Relaxed structures: amorphous Si0.8La0.2O1.38N0.35 on 4H-SiC

The learned potential PET-MAD made the insulator by melting and quenching. DFT then relaxed each cell, the stacks only partly.

A periodic stack with two interfaces, and hydrogen caps where the channel is cut (C120H24La8N16O64Si152), relaxed in r2SCAN:
384
Lattice="9.2284 5.328 0 -9.2284 5.328 0 0 0 46.3803" pbc="T T T"
Si -3.038 5.268 0.036
Si 0.035 5.338 0.022
Si 1.561 7.992 0.014
Si -1.514 2.644 0.131
Si 1.537 2.659 0.072
Si -4.601 7.978 0.115
C 3.125 7.093 0.516
C -1.529 9.753 0.543
C -7.662 4.448 0.565
C -4.594 4.423 0.624
C 1.563 4.447 0.618
C -6.146 7.094 0.638
C -3.038 7.069 0.593
C 6.161 7.054 0.623
C 0.017 1.757 0.713
C -1.494 4.44 0.672
C 4.628 4.424 0.691
C 0.032 7.1 0.678
Si -7.684 4.445 2.484
Si -4.615 4.435 2.501
Si -1.529 4.444 2.538
Si 1.544 4.444 2.514
Si 4.615 4.443 2.537
Si 7.69 4.439 2.483
Si -6.155 7.098 2.517
Si -3.066 7.094 2.51
Si 0.004 7.103 2.533
Si 3.09 7.102 2.476
Si 6.148 7.088 2.509
Si 0.002 1.769 2.554
C -1.538 0.888 3.142
C 1.538 0.888 3.142
C -6.152 3.552 3.142
C -3.076 3.552 3.142
C 0 3.552 3.142
C 3.076 3.552 3.142
C 6.152 3.552 3.142
C -4.614 6.216 3.142
C -1.538 6.216 3.142
C 1.538 6.216 3.142
C 4.614 6.216 3.142
C 0 8.88 3.142
Si -1.538 0.888 5.036
Si 1.538 0.888 5.036
Si -6.152 3.552 5.036
Si -3.076 3.552 5.036
Si 0 3.552 5.036
Si 3.076 3.552 5.036
Si 6.152 3.552 5.036
Si -4.614 6.216 5.036
Si -1.538 6.216 5.036
Si 1.538 6.216 5.036
Si 4.614 6.216 5.036
Si 0 8.88 5.036
C -3.076 1.776 5.666
C 0 1.776 5.666
C 3.076 1.776 5.666
C -7.69 4.44 5.666
C -4.614 4.44 5.666
C -1.538 4.44 5.666
C 1.538 4.44 5.666
C 4.614 4.44 5.666
C 7.69 4.44 5.666
C -3.076 7.104 5.666
C 0 7.104 5.666
C 3.076 7.104 5.666
Si -3.076 1.776 7.554
Si 0 1.776 7.554
Si 3.076 1.776 7.554
Si -7.69 4.44 7.554
Si -4.614 4.44 7.554
Si -1.538 4.44 7.554
Si 1.538 4.44 7.554
Si 4.614 4.44 7.554
Si 7.69 4.44 7.554
Si -3.076 7.104 7.554
Si 0 7.104 7.554
Si 3.076 7.104 7.554
C 0 0 8.178
C -4.614 2.664 8.178
C -1.538 2.664 8.178
C 1.538 2.664 8.178
C 4.614 2.664 8.178
C -6.152 5.328 8.178
C -3.076 5.328 8.178
C 0 5.328 8.178
C 3.076 5.328 8.178
C 6.152 5.328 8.178
C -1.538 7.992 8.178
C 1.538 7.992 8.178
Si 0 0 10.071
Si -4.614 2.664 10.071
Si -1.538 2.664 10.071
Si 1.538 2.664 10.071
Si 4.614 2.664 10.071
Si -6.152 5.328 10.071
Si -3.076 5.328 10.071
Si 0 5.328 10.071
Si 3.076 5.328 10.071
Si 6.152 5.328 10.071
Si -1.538 7.992 10.071
Si 1.538 7.992 10.071
C -3.076 1.776 10.702
C 0 1.776 10.702
C 3.076 1.776 10.702
C -7.69 4.44 10.702
C -4.614 4.44 10.702
C -1.538 4.44 10.702
C 1.538 4.44 10.702
C 4.614 4.44 10.702
C 7.69 4.44 10.702
C -3.076 7.104 10.702
C 0 7.104 10.702
C 3.076 7.104 10.702
H -3.076 1.776 11.772
H 0 1.776 11.772
H 3.076 1.776 11.772
H -7.69 4.44 11.772
H -4.614 4.44 11.772
H -1.538 4.44 11.772
H 1.538 4.44 11.772
H 4.614 4.44 11.772
H 7.69 4.44 11.772
H -3.076 7.104 11.772
H 0 7.104 11.772
H 3.076 7.104 11.772
H -3.076 1.776 15.632
H 0 1.776 15.632
H 3.076 1.776 15.632
H -7.69 4.44 15.632
H -4.614 4.44 15.632
H -1.538 4.44 15.632
H 1.538 4.44 15.632
H 4.614 4.44 15.632
H 7.69 4.44 15.632
H -3.076 7.104 15.632
H 0 7.104 15.632
H 3.076 7.104 15.632
C -3.076 1.776 16.702
C 0 1.776 16.702
C 3.076 1.776 16.702
C -7.69 4.44 16.702
C -4.614 4.44 16.702
C -1.538 4.44 16.702
C 1.538 4.44 16.702
C 4.614 4.44 16.702
C 7.69 4.44 16.702
C -3.076 7.104 16.702
C 0 7.104 16.702
C 3.076 7.104 16.702
Si 0 0 17.333
Si -4.614 2.664 17.333
Si -1.538 2.664 17.333
Si 1.538 2.664 17.333
Si 4.614 2.664 17.333
Si -6.152 5.328 17.333
Si -3.076 5.328 17.333
Si 0 5.328 17.333
Si 3.076 5.328 17.333
Si 6.152 5.328 17.333
Si -1.538 7.992 17.333
Si 1.538 7.992 17.333
C 0 0 19.227
C -4.614 2.664 19.227
C -1.538 2.664 19.227
C 1.538 2.664 19.227
C 4.614 2.664 19.227
C -6.152 5.328 19.227
C -3.076 5.328 19.227
C 0 5.328 19.227
C 3.076 5.328 19.227
C 6.152 5.328 19.227
C -1.538 7.992 19.227
C 1.538 7.992 19.227
Si -3.076 1.776 19.85
Si 0 1.776 19.85
Si 3.076 1.776 19.85
Si -7.69 4.44 19.85
Si -4.614 4.44 19.85
Si -1.538 4.44 19.85
Si 1.538 4.44 19.85
Si 4.614 4.44 19.85
Si 7.69 4.44 19.85
Si -3.076 7.104 19.85
Si 0 7.104 19.85
Si 3.076 7.104 19.85
C -3.076 1.776 21.738
C 0 1.776 21.738
C 3.076 1.776 21.738
C -7.69 4.44 21.738
C -4.614 4.44 21.738
C -1.538 4.44 21.738
C 1.538 4.44 21.738
C 4.614 4.44 21.738
C 7.69 4.44 21.738
C -3.076 7.104 21.738
C 0 7.104 21.738
C 3.076 7.104 21.738
Si -1.538 0.888 22.369
Si 1.538 0.888 22.369
Si -6.152 3.552 22.369
Si -3.076 3.552 22.369
Si 0 3.552 22.369
Si 3.076 3.552 22.369
Si 6.152 3.552 22.369
Si -4.614 6.216 22.369
Si -1.538 6.216 22.369
Si 1.538 6.216 22.369
Si 4.614 6.216 22.369
Si 0 8.88 22.369
C -1.538 0.888 24.262
C 1.538 0.888 24.262
C -6.152 3.552 24.262
C -3.076 3.552 24.262
C 0 3.552 24.262
C 3.076 3.552 24.262
C 6.152 3.552 24.262
C -4.614 6.216 24.262
C -1.538 6.216 24.262
C 1.538 6.216 24.262
C 4.614 6.216 24.262
C 0 8.88 24.262
Si -4.619 4.443 24.844
Si -3.073 1.778 24.878
Si -0.002 1.779 24.907
Si 3.069 1.786 24.874
Si 1.533 4.443 24.859
Si 4.611 4.419 24.906
Si -1.525 4.452 24.889
Si -3.084 7.11 24.911
Si 0.004 7.109 24.93
Si 3.068 7.104 24.874
Si -1.541 9.757 24.898
Si 1.511 9.771 24.91
C 3.033 1.799 26.733
C -4.651 4.453 26.734
C 1.518 4.466 26.689
C -3.082 1.788 26.826
C -0.026 1.796 26.81
C 4.586 4.407 26.815
C 7.657 4.421 26.755
C -1.529 4.481 26.766
C -3.123 7.103 26.8
C 0.016 7.123 26.837
C 3.058 7.114 26.811
C 1.47 9.789 26.821
Si -4.636 2.686 27.166
Si -3.083 5.33 27.341
Si -6.217 5.365 27.305
Si -1.53 2.735 27.424
Si 1.514 2.72 27.357
Si 3.048 5.306 27.362
Si 6.128 5.282 27.377
Si 0.027 5.35 27.438
Si 9.117 5.35 27.462
Si -4.677 7.939 27.486
Si -1.565 7.962 27.495
Si 1.529 8.036 27.494
O -3.173 5.139 28.937
O -6.183 5.448 28.91
O -1.542 2.922 29.017
O 1.572 2.98 28.974
O 2.891 5.24 28.972
O 6.149 5.241 28.99
O 0.282 5.226 29.072
O 8.793 5.438 29.079
O -4.914 7.715 29.135
N -1.587 7.828 29.115
O 1.744 8.132 29.117
Si 1.611 4.463 29.686
O -4.975 3.33 29.775
Si 7.419 5.36 30.007
Si -5.723 6.564 30.009
Si -3.88 4.489 30.212
Si 2.705 8.413 30.408
Si -1.526 2.844 30.656
Si -1.828 7.928 30.688
O -2.133 1.36 30.866
O 2.198 1.445 30.875
O -4.625 5.731 30.955
O -2.764 3.859 31.192
O 2.007 4.6 31.239
N -1.844 9.515 31.231
O 2.874 7.081 31.272
O -0.172 3.087 31.373
O -7.043 4.237 31.404
O -2.052 6.807 31.741
Si -7.521 5.699 32.082
Si 2.634 5.782 32.177
N 0.057 0.426 32.498
Si 7.863 4.913 32.742
O 4.006 5.289 32.864
O -0.779 4.654 33.335
O 1.504 6.145 33.279
N -6.788 6.514 33.352
La -2.946 5.536 33.478
O 6.603 5.754 33.467
La 0.328 2.461 33.665
O -1.155 8.997 33.726
Si 0.212 5.636 34.089
Si 5.066 5.687 34.057
O 4.582 7.144 34.59
O -0.708 6.785 34.709
Si -6.046 6.239 34.814
O -4.533 7.151 34.838
O -3.078 3.836 34.984
N -5.662 4.615 35.111
O 4.939 4.489 35.19
Si -0.871 8.358 35.164
Si -4.573 3.339 35.303
O 0.729 4.708 35.342
Si -3.93 8.344 35.821
O -2.313 8.267 35.929
N 2.131 1.475 36.045
O 0.344 8.962 35.974
O 2.391 6.287 36.44
Si 1.113 5.34 36.801
O 4.183 8.232 36.86
La -7.153 4.476 37.21
Si 1.447 2.33 37.264
O -4.456 7.963 37.309
O -0.161 1.879 37.395
O -0.122 6.242 37.404
Si 3.443 6.921 37.486
N 1.531 4.021 37.715
O 4.593 5.919 37.985
Si -0.959 7.037 38.526
O -0.866 8.663 38.483
O -2.536 6.637 38.619
O -2.434 2.03 38.733
Si -4.175 7.105 38.684
O 2.526 7.528 38.666
O 1.919 1.964 38.835
Si -0.769 1.894 38.952
N -4.867 5.58 38.987
Si 5.643 6.245 39.178
Si 1.385 3.499 39.373
O 6.316 4.816 39.449
Si -1.366 9.726 39.634
N -0.465 0.451 39.771
N -0.306 3.34 39.786
O 4.692 2.808 39.888
O -0.287 6.624 39.972
O -7.155 4.44 40.113
La -2.998 4.144 40.162
Si -5.844 5.424 40.363
O 4.92 7.053 40.372
N 2.268 4.124 40.667
La 2.751 7.563 40.893
Si 3.575 3.062 41.108
O -1.208 8.86 41.054
O -5.012 4.355 41.378
N -6.184 6.728 41.412
Si -0.971 7.243 41.367
O -2.261 6.327 41.664
La -8.556 5.393 41.851
La 0.19 4.225 42.08
N 4.404 3.607 42.489
O -2.582 3.691 42.516
N 0.323 7.103 42.452
N 0.039 2.044 42.564
La -4.443 6.332 43.078
Si 4.549 4.205 44.005
Si -2.809 3.461 44.065
Si 0.111 7.121 44.099
Si -0.067 1.911 44.185
O -0.011 0.322 44.73
O -4.198 2.773 44.677
O 3.273 5.041 44.707
O 5.854 5.056 44.672
O -5.95 5.43 44.682
O 0.09 5.565 44.737
O -1.267 7.818 44.719
O 1.273 2.647 44.839
N -1.474 2.677 44.799
O -2.934 5.015 44.767
O 1.39 7.908 44.76
O 4.672 2.757 44.865
Si -4.535 2.671 46.313
Si -6.1 5.338 46.272
Si 3.12 5.276 46.342
Si 6.121 5.271 46.306
Si 0.019 0.019 46.37
Si -1.486 7.96 46.363

A periodic stack with two interfaces, and hydrogen caps where the channel is cut (C120H24La8N16O64Si152), relaxed in r2SCAN:
384
Lattice="9.2284 5.328 0 -9.2284 5.328 0 0 0 47.0056" pbc="T T T"
Si 0.004 0.005 0.021
Si -1.533 2.661 0.038
Si 1.547 2.659 0.015
Si -3.048 5.369 0.028
Si 6.156 5.353 0.045
Si 4.572 2.651 0.062
Si -1.582 8.034 0.162
C -4.599 4.445 0.532
C 3.078 7.095 0.471
C 0.007 1.784 0.614
C 1.55 4.441 0.631
C 4.626 4.439 0.631
C -1.504 4.461 0.566
C -6.173 7.061 0.638
C 1.525 9.75 0.649
C -3.08 1.794 0.681
C 7.691 4.48 0.668
C -3.113 7.107 0.696
C -0.032 7.106 0.67
Si -3.081 1.78 2.533
Si 0.005 1.776 2.513
Si -4.614 4.44 2.478
Si -1.528 4.445 2.498
Si 1.541 4.441 2.51
Si 4.615 4.441 2.516
Si 7.693 4.452 2.54
Si -6.158 7.088 2.511
Si -0.002 7.102 2.532
Si 3.08 7.1 2.46
Si 1.537 9.764 2.512
Si -3.09 7.101 2.553
C -1.538 0.888 3.142
C 1.538 0.888 3.142
C -6.152 3.552 3.142
C -3.076 3.552 3.142
C 0 3.552 3.142
C 3.076 3.552 3.142
C 6.152 3.552 3.142
C -4.614 6.216 3.142
C -1.538 6.216 3.142
C 1.538 6.216 3.142
C 4.614 6.216 3.142
C 0 8.88 3.142
Si -1.538 0.888 5.036
Si 1.538 0.888 5.036
Si -6.152 3.552 5.036
Si -3.076 3.552 5.036
Si 0 3.552 5.036
Si 3.076 3.552 5.036
Si 6.152 3.552 5.036
Si -4.614 6.216 5.036
Si -1.538 6.216 5.036
Si 1.538 6.216 5.036
Si 4.614 6.216 5.036
Si 0 8.88 5.036
C -3.076 1.776 5.666
C 0 1.776 5.666
C 3.076 1.776 5.666
C -7.69 4.44 5.666
C -4.614 4.44 5.666
C -1.538 4.44 5.666
C 1.538 4.44 5.666
C 4.614 4.44 5.666
C 7.69 4.44 5.666
C -3.076 7.104 5.666
C 0 7.104 5.666
C 3.076 7.104 5.666
Si -3.076 1.776 7.554
Si 0 1.776 7.554
Si 3.076 1.776 7.554
Si -7.69 4.44 7.554
Si -4.614 4.44 7.554
Si -1.538 4.44 7.554
Si 1.538 4.44 7.554
Si 4.614 4.44 7.554
Si 7.69 4.44 7.554
Si -3.076 7.104 7.554
Si 0 7.104 7.554
Si 3.076 7.104 7.554
C 0 0 8.178
C -4.614 2.664 8.178
C -1.538 2.664 8.178
C 1.538 2.664 8.178
C 4.614 2.664 8.178
C -6.152 5.328 8.178
C -3.076 5.328 8.178
C 0 5.328 8.178
C 3.076 5.328 8.178
C 6.152 5.328 8.178
C -1.538 7.992 8.178
C 1.538 7.992 8.178
Si 0 0 10.071
Si -4.614 2.664 10.071
Si -1.538 2.664 10.071
Si 1.538 2.664 10.071
Si 4.614 2.664 10.071
Si -6.152 5.328 10.071
Si -3.076 5.328 10.071
Si 0 5.328 10.071
Si 3.076 5.328 10.071
Si 6.152 5.328 10.071
Si -1.538 7.992 10.071
Si 1.538 7.992 10.071
C -3.076 1.776 10.702
C 0 1.776 10.702
C 3.076 1.776 10.702
C -7.69 4.44 10.702
C -4.614 4.44 10.702
C -1.538 4.44 10.702
C 1.538 4.44 10.702
C 4.614 4.44 10.702
C 7.69 4.44 10.702
C -3.076 7.104 10.702
C 0 7.104 10.702
C 3.076 7.104 10.702
H -3.076 1.776 11.772
H 0 1.776 11.772
H 3.076 1.776 11.772
H -7.69 4.44 11.772
H -4.614 4.44 11.772
H -1.538 4.44 11.772
H 1.538 4.44 11.772
H 4.614 4.44 11.772
H 7.69 4.44 11.772
H -3.076 7.104 11.772
H 0 7.104 11.772
H 3.076 7.104 11.772
H -3.076 1.776 15.632
H 0 1.776 15.632
H 3.076 1.776 15.632
H -7.69 4.44 15.632
H -4.614 4.44 15.632
H -1.538 4.44 15.632
H 1.538 4.44 15.632
H 4.614 4.44 15.632
H 7.69 4.44 15.632
H -3.076 7.104 15.632
H 0 7.104 15.632
H 3.076 7.104 15.632
C -3.076 1.776 16.702
C 0 1.776 16.702
C 3.076 1.776 16.702
C -7.69 4.44 16.702
C -4.614 4.44 16.702
C -1.538 4.44 16.702
C 1.538 4.44 16.702
C 4.614 4.44 16.702
C 7.69 4.44 16.702
C -3.076 7.104 16.702
C 0 7.104 16.702
C 3.076 7.104 16.702
Si 0 0 17.333
Si -4.614 2.664 17.333
Si -1.538 2.664 17.333
Si 1.538 2.664 17.333
Si 4.614 2.664 17.333
Si -6.152 5.328 17.333
Si -3.076 5.328 17.333
Si 0 5.328 17.333
Si 3.076 5.328 17.333
Si 6.152 5.328 17.333
Si -1.538 7.992 17.333
Si 1.538 7.992 17.333
C 0 0 19.227
C -4.614 2.664 19.227
C -1.538 2.664 19.227
C 1.538 2.664 19.227
C 4.614 2.664 19.227
C -6.152 5.328 19.227
C -3.076 5.328 19.227
C 0 5.328 19.227
C 3.076 5.328 19.227
C 6.152 5.328 19.227
C -1.538 7.992 19.227
C 1.538 7.992 19.227
Si -3.076 1.776 19.85
Si 0 1.776 19.85
Si 3.076 1.776 19.85
Si -7.69 4.44 19.85
Si -4.614 4.44 19.85
Si -1.538 4.44 19.85
Si 1.538 4.44 19.85
Si 4.614 4.44 19.85
Si 7.69 4.44 19.85
Si -3.076 7.104 19.85
Si 0 7.104 19.85
Si 3.076 7.104 19.85
C -3.076 1.776 21.738
C 0 1.776 21.738
C 3.076 1.776 21.738
C -7.69 4.44 21.738
C -4.614 4.44 21.738
C -1.538 4.44 21.738
C 1.538 4.44 21.738
C 4.614 4.44 21.738
C 7.69 4.44 21.738
C -3.076 7.104 21.738
C 0 7.104 21.738
C 3.076 7.104 21.738
Si -1.538 0.888 22.369
Si 1.538 0.888 22.369
Si -6.152 3.552 22.369
Si -3.076 3.552 22.369
Si 0 3.552 22.369
Si 3.076 3.552 22.369
Si 6.152 3.552 22.369
Si -4.614 6.216 22.369
Si -1.538 6.216 22.369
Si 1.538 6.216 22.369
Si 4.614 6.216 22.369
Si 0 8.88 22.369
C -1.538 0.888 24.262
C 1.538 0.888 24.262
C -6.152 3.552 24.262
C -3.076 3.552 24.262
C 0 3.552 24.262
C 3.076 3.552 24.262
C 6.152 3.552 24.262
C -4.614 6.216 24.262
C -1.538 6.216 24.262
C 1.538 6.216 24.262
C 4.614 6.216 24.262
C 0 8.88 24.262
Si 6.152 7.101 24.833
Si 0.007 1.779 24.863
Si 3.08 1.784 24.939
Si -7.682 4.439 24.926
Si -4.621 4.449 24.863
Si -1.533 4.448 24.873
Si 1.531 4.426 24.887
Si 4.613 4.43 24.885
Si -3.07 7.1 24.938
Si -0.002 7.115 24.936
Si 3.069 7.094 24.86
Si -1.533 9.756 24.89
C -3.08 1.781 26.747
C 0.004 1.764 26.724
C -1.533 4.442 26.72
C 1.514 4.409 26.744
C 4.617 4.437 26.745
C -4.629 4.448 26.767
C -3.073 7.079 26.834
C 0.016 7.133 26.84
C 3.075 7.072 26.76
C -1.522 9.766 26.761
C 3.089 1.801 26.92
C -7.649 4.449 26.866
Si 4.599 7.989 27.069
Si -1.538 2.692 27.282
Si 6.153 5.322 27.324
Si 1.495 2.675 27.424
Si -0.008 5.328 27.397
Si 3.051 5.266 27.405
Si 0.007 10.644 27.35
Si 4.666 2.708 27.489
Si -6.099 5.346 27.523
Si -3.044 5.266 27.473
Si -1.545 7.996 27.535
Si 1.583 7.985 27.511
O -1.476 2.489 28.9
O 6.188 5.262 28.947
O 0.071 0.195 29.031
N 2.845 5.204 29.042
O -0.1 5.297 28.982
O 1.191 2.533 29.131
O 4.823 2.986 29.144
N -3.082 4.953 29.102
O -5.849 5.377 29.2
N 1.879 7.979 29.195
N -1.707 8.157 29.234
Si -0.225 1.735 29.543
Si 6.211 3.793 29.693
Si 2.426 6.55 29.933
Si -4.402 4.927 30.088
La -1.041 6.203 30.731
O 3.784 6.449 30.95
La 1.673 9.511 31.008
O -0.63 1.555 31.081
N -5.072 3.713 31.055
La 2.417 4.007 31.145
O 1.383 6.133 31.118
O -3.845 6.048 31.244
O 6.024 4.288 31.251
O 0.076 3.993 31.802
Si 4.394 7.605 31.879
O -0.234 8.3 31.99
Si -0.182 2.516 32.313
N 5.94 7.006 32.43
O 1.302 1.817 32.506
Si 6.351 5.294 32.516
Si -4.118 5.738 32.821
O -5.762 5.721 32.935
O 7.915 5.153 32.972
O -3.24 4.388 33.255
O 3.531 7.651 33.309
Si -0.488 9.093 33.364
N 3.321 3.155 33.484
Si 2.581 1.661 33.577
O -3.599 7.054 33.621
O -1.146 2.622 33.665
Si -2.815 2.82 33.658
O 1.039 9.602 33.747
O 5.583 4.563 33.75
Si 4.866 3.133 34.169
O -1.144 8.434 34.659
Si 3.782 7.851 34.909
N 1.968 1.169 35.035
N -3.677 2.47 35.128
Si -7.441 4.84 35.103
O -6.065 3.981 35.273
O 5.137 3.131 35.77
O 2.945 6.785 35.813
La 0.732 3.066 35.916
O 0.824 9.94 36.433
O -1.454 3.4 36.478
La -2.18 9.179 36.459
Si -2.903 2.762 36.661
O 1.502 4.854 37.053
Si 2.307 6.233 37.228
O -3.976 3.644 37.492
O 6.597 6.669 37.51
O 1.007 1.587 37.808
Si -7.82 5.358 37.802
O -6.214 5.12 37.891
O 1.327 7.349 37.947
O 3.598 6.004 38.19
Si -5.047 4.215 38.553
O 6.79 4.641 38.933
O -1.023 7.912 38.873
O 0.724 9.816 38.991
Si 6.764 6.277 39.111
Si 0.606 8.181 39.162
O 3.546 8.312 39.364
O -3.596 7.732 39.538
O -4.218 5.152 39.555
Si 3.875 6.733 39.616
La 0.64 3.188 39.699
Si -2.22 8.594 39.815
O -1.197 1.48 39.928
O 5.448 6.644 39.953
O 2.765 3.255 40.37
Si -3.998 6.445 40.447
N 1.1 7.82 40.724
O 3.018 6.018 40.754
O 0.461 5.089 40.885
O -2.66 6.134 41.336
Si 1.484 6.217 41.317
N -1.836 8.798 41.417
O -5.262 6.587 41.512
O 1.21 1.789 41.72
Si 2.725 2.396 41.706
La -0.761 0.45 42.199
O -5.832 3.509 42.174
Si 1.821 8.444 42.211
Si -2.049 7.371 42.269
N 1.655 6.794 42.932
N 0.994 9.67 43.028
O 3.053 3.159 43.134
O -2.568 1.61 43.174
O -3.346 7.357 43.393
La -4.764 4.82 43.504
N -0.999 6.814 43.516
Si 0.58 6.795 44.24
Si -2.321 6.954 44.584
Si -2.886 1.72 44.711
Si 3.062 3.397 44.721
Si 1.319 9.725 44.675
O -4.225 2.625 45.249
N -6.382 5.046 45.205
O 3.12 4.939 45.302
N 1.144 8.092 45.278
O -1.641 2.536 45.419
O 1.715 2.733 45.382
O 4.367 2.663 45.424
O -9.126 5.298 45.383
O -2.946 5.628 45.357
O 0.294 5.574 45.355
O 6.177 5.575 45.422
O -1.887 8.126 45.575
Si -4.565 2.664 46.921
Si -6.198 5.281 46.903
Si 3.091 5.273 46.936
Si 0.063 5.369 46.976
Si 1.464 7.99 46.966
